Relaxed surfaces of Y2Ca2CuAu3Si4 (P-3m1)

Miller indices refer to the conventional cell with roughly a = 8.4 Å, c = 8.1 Å. A slab's termination, or an adsorbate's site, needn't be the most stable one. Unless it was free, the lattice is the bulk crystal's, which may come from another functional.

A (0001) slab (12 Au, 8 Ca, 4 Cu, 16 Si and 8 Y atoms), relaxed in r2SCAN with the first 20 atoms held:
48
Lattice="8.3745 0 0 -4.1872 7.2525 0 0 0 31.8198" pbc="T T F"
Si 0 2.519 13.749
Si -2.005 5.993 13.749
Si 2.005 5.993 13.749
Au 2.07 1.195 13.805
Au 6.304 1.195 13.805
Si 4.187 2.418 13.758
Cu 0 4.835 13.764
Au 4.187 4.862 13.805
Ca 0 0 15.91
Ca 4.187 0 15.91
Ca -2.094 3.626 15.91
Ca 2.094 3.626 15.91
Au 0 2.39 18.015
Au -2.117 6.057 18.015
Au 2.117 6.057 18.015
Si 2.182 1.26 18.071
Si 6.193 1.26 18.071
Cu 4.187 2.418 18.056
Si 4.187 4.733 18.071
Si 0 4.835 18.061
Ca 2.145 3.55 8.05
Ca 6.23 3.55 8.05
Si 0 4.853 9.688
Au 0 2.336 9.75
Si 4.187 4.732 9.802
Au -2.13 6.072 9.763
Au 2.13 6.072 9.763
Si 2.196 1.242 9.906
Si 6.178 1.242 9.906
Cu 4.187 2.408 9.879
Y 0 0.002 11.79
Y -2.069 3.637 11.819
Y 2.069 3.637 11.819
Y 0 7.226 11.767
Y 0 0.006 19.989
Y 4.187 0.006 19.998
Y 2.093 3.621 20.05
Y 6.282 3.621 20.05
Cu 0 4.83 21.935
Au 2.075 1.222 22.042
Au 6.3 1.222 22.042
Si 4.187 2.421 22.015
Si 0 2.514 21.961
Au 4.187 4.831 21.995
Si -2.017 5.972 22.045
Si 2.017 5.972 22.045
Ca 4.187 7.243 23.727
Ca 0 7.207 23.775

A (0001) slab (12 Au, 8 Ca, 4 Cu, 16 Si and 8 Y atoms), relaxed in r2SCAN with the first 24 atoms held:
48
Lattice="8.3745 0 0 -4.1872 7.2525 0 0 0 29.715" pbc="T T F"
Si 0 2.519 11.644
Si -2.005 5.993 11.644
Si 2.005 5.993 11.644
Au 2.07 1.195 11.7
Au 6.304 1.195 11.7
Si 4.187 2.418 11.654
Cu 0 4.835 11.659
Au 4.187 4.862 11.7
Ca 0 0 13.805
Ca 4.187 0 13.805
Ca -2.094 3.626 13.805
Ca 2.094 3.626 13.805
Au 0 2.39 15.91
Au -2.117 6.057 15.91
Au 2.117 6.057 15.91
Si 2.182 1.26 15.966
Si 6.193 1.26 15.966
Cu 4.187 2.418 15.951
Si 4.187 4.733 15.966
Si 0 4.835 15.957
Y 0 0 17.935
Y 4.187 0 17.935
Y -2.094 3.626 17.935
Y 2.094 3.626 17.935
Au 0 2.379 7.67
Au -2.127 6.063 7.67
Au 2.127 6.063 7.67
Si 2.172 1.254 7.84
Si 6.202 1.254 7.84
Cu 4.187 2.418 7.832
Si 4.187 4.744 7.84
Si 0 4.835 7.764
Y -2.076 3.636 9.641
Y 2.076 3.636 9.641
Y 0 7.232 9.641
Y 0 0 9.669
Au 2.082 1.202 19.9
Au 6.293 1.202 19.9
Cu 0 4.835 19.875
Au 4.187 4.849 19.9
Si 0 2.518 19.953
Si -2.007 5.994 19.953
Si 2.007 5.994 19.953
Si 4.187 2.418 20.062
Ca 0 0 21.733
Ca -2.057 3.647 21.799
Ca 2.057 3.647 21.799
Ca 0 7.21 21.799

A (01-11) slab (12 Au, 8 Ca, 4 Cu, 16 Si and 8 Y atoms), relaxed in r2SCAN with the first 24 atoms held:
48
Lattice="8.3745 0 0 -4.1872 10.992 0 0 0 24.4728" pbc="T T F"
Au 2.07 0.733 10.392
Au 6.304 0.733 10.392
Si 0 6.39 10.415
Si 4.187 6.315 10.485
Ca 0 3.103 10.882
Ca 4.187 3.103 10.882
Y -2.094 8.599 10.882
Y 2.094 8.599 10.882
Si 4.187 10.809 11.349
Si 0 10.884 11.279
Au -2.07 5.474 11.373
Au 2.07 5.474 11.373
Au 0 9.306 13.147
Cu 4.187 9.293 13.1
Si 2.182 3.896 13.255
Si 6.193 3.896 13.255
Ca 2.094 0.711 13.607
Ca 6.281 0.711 13.607
Y 0 6.207 13.607
Y 4.187 6.207 13.607
Si -2.182 8.517 13.96
Si 2.182 8.517 13.96
Au 0 3.108 14.067
Cu 4.187 3.121 14.115
Cu 4.187 2.897 7.824
Au 0 3.009 7.845
Si -2.021 8.67 7.9
Si 2.021 8.67 7.9
Ca -2.065 5.461 8.266
Ca 2.065 5.461 8.266
Y 0 10.811 8.251
Y 4.187 10.824 8.279
Si 2.162 2.165 8.36
Si 6.212 2.165 8.36
Au 4.187 7.785 8.512
Cu 0 7.827 8.59
Si 4.187 1.687 15.934
Au -2.094 7.039 15.937
Au 2.094 7.039 15.937
Si 0 1.67 16.116
Y 2.112 3.989 16.231
Y 6.263 3.989 16.231
Ca 0 9.343 16.197
Ca 4.187 9.365 16.203
Si 0 6.073 16.632
Au 2.121 0.819 16.701
Au 6.253 0.819 16.701
Si 4.187 6.087 16.653

A (10-11) slab (12 Au, 8 Ca, 4 Cu, 16 Si and 8 Y atoms), relaxed in r2SCAN with the first 24 atoms held:
48
Lattice="8.3745 0 0 4.1872 10.992 0 0 0 24.5485" pbc="T T F"
Si 4.187 9.289 10.343
Si 8.374 9.348 10.26
Au 2.07 3.896 10.416
Au 6.304 3.896 10.416
Ca 2.094 0.711 10.854
Ca 6.281 0.711 10.854
Y 4.187 6.207 10.854
Y 8.374 6.207 10.854
Au 6.304 8.517 11.292
Au 10.445 8.517 11.292
Si 4.187 3.125 11.366
Si 8.374 3.065 11.449
Si 6.193 6.855 13.1
Si 10.556 6.855 13.1
Au 4.187 1.477 13.172
Cu 8.374 1.526 13.178
Y 2.094 3.814 13.579
Y 6.281 3.814 13.579
Ca 4.187 9.31 13.579
Ca 8.374 9.31 13.579
Cu 4.187 6.103 13.98
Au 8.374 6.152 13.987
Si 2.005 0.773 14.059
Si 6.369 0.773 14.059
Si 2.18 0.525 7.753
Si 6.194 0.525 7.753
Au 8.374 6.168 7.822
Cu 4.187 6.178 7.899
Ca 4.187 2.929 8.177
Ca 8.374 2.929 8.208
Y 6.299 8.511 8.316
Y 10.45 8.511 8.316
Cu 8.374 10.722 8.387
Au 4.187 10.774 8.352
Si 2.175 5.485 8.52
Si 6.2 5.485 8.52
Si 4.187 4.654 15.781
Si 8.374 4.578 15.912
Y 4.187 1.496 16.106
Y 8.374 1.546 16.092
Au 6.282 10.272 16.053
Au 10.467 10.272 16.053
Ca 6.265 7.072 16.261
Ca 10.484 7.072 16.261
Au 2.129 3.823 16.636
Au 6.245 3.823 16.636
Si 8.374 9.382 16.722
Si 4.187 9.429 16.753

A (01-12) slab (18 Au, 12 Ca, 6 Cu, 24 Si and 12 Y atoms), relaxed in r2SCAN with the first 32 atoms held:
72
Lattice="8.3745 0 0 0 16.692 0 0 0 27.861" pbc="T T F"
Au 0 7.167 11.816
Cu 4.187 7.17 11.767
Si 0 15.599 11.912
Si 4.187 15.692 11.87
Si 2.182 6.156 12.326
Si 6.193 6.156 12.326
Au 2.117 14.513 12.476
Au 6.257 14.513 12.476
Y 2.094 0.936 13.033
Y 6.281 0.936 13.033
Ca 2.094 9.282 13.033
Ca 6.281 9.282 13.033
Au 2.07 4.051 13.59
Au 6.304 4.051 13.59
Si 2.005 12.408 13.74
Si 6.369 12.408 13.74
Si 0 2.872 14.196
Si 4.187 2.966 14.154
Cu 0 11.394 14.3
Au 4.187 11.398 14.251
Ca 0 6.131 14.828
Ca 4.187 6.131 14.828
Y 0 14.477 14.828
Y 4.187 14.477 14.828
Cu 0 0.868 15.356
Au 4.187 0.864 15.405
Si 4.187 9.296 15.501
Si 0 9.39 15.459
Si 2.005 16.546 15.915
Si 6.369 16.546 15.915
Au 2.07 8.211 16.065
Au 6.304 8.211 16.065
Ca 0 2.19 7.999
Si 0 5.214 8.388
Si 4.187 5.35 8.536
Au 2.136 4.119 8.843
Au 6.239 4.119 8.843
Y 2.073 7.074 9.499
Y 6.302 7.074 9.499
Au 2.13 10.221 10.09
Au 6.245 10.221 10.09
Si 2.144 2.077 10.197
Si 6.23 2.077 10.197
Si 0 9.249 10.386
Si 4.187 9.148 10.542
Au 0 0.999 10.721
Cu 4.187 1.047 10.749
Y 4.187 4.043 11.259
Y 0 4.115 11.318
Ca 0 12.372 11.378
Ca 4.187 12.41 11.384
Ca 2.093 3.036 16.463
Ca 6.281 3.036 16.463
Y 2.081 11.303 16.565
Y 6.293 11.303 16.565
Au 2.134 14.439 17.207
Au 6.24 14.439 17.207
Si 2.153 6.112 17.467
Si 6.221 6.112 17.467
Au 0 5.112 17.709
Cu 4.187 5.239 17.694
Si 4.187 13.229 17.804
Si 0 13.391 17.924
Ca 0 16.414 18.089
Y 0 8.193 18.351
Y 4.187 8.199 18.373
Cu 4.187 11.133 18.905
Au 0 11.138 19.022
Si 2.168 10.038 19.306
Si 6.206 10.038 19.306
Ca 2.162 12.946 19.943
Ca 6.213 12.946 19.943
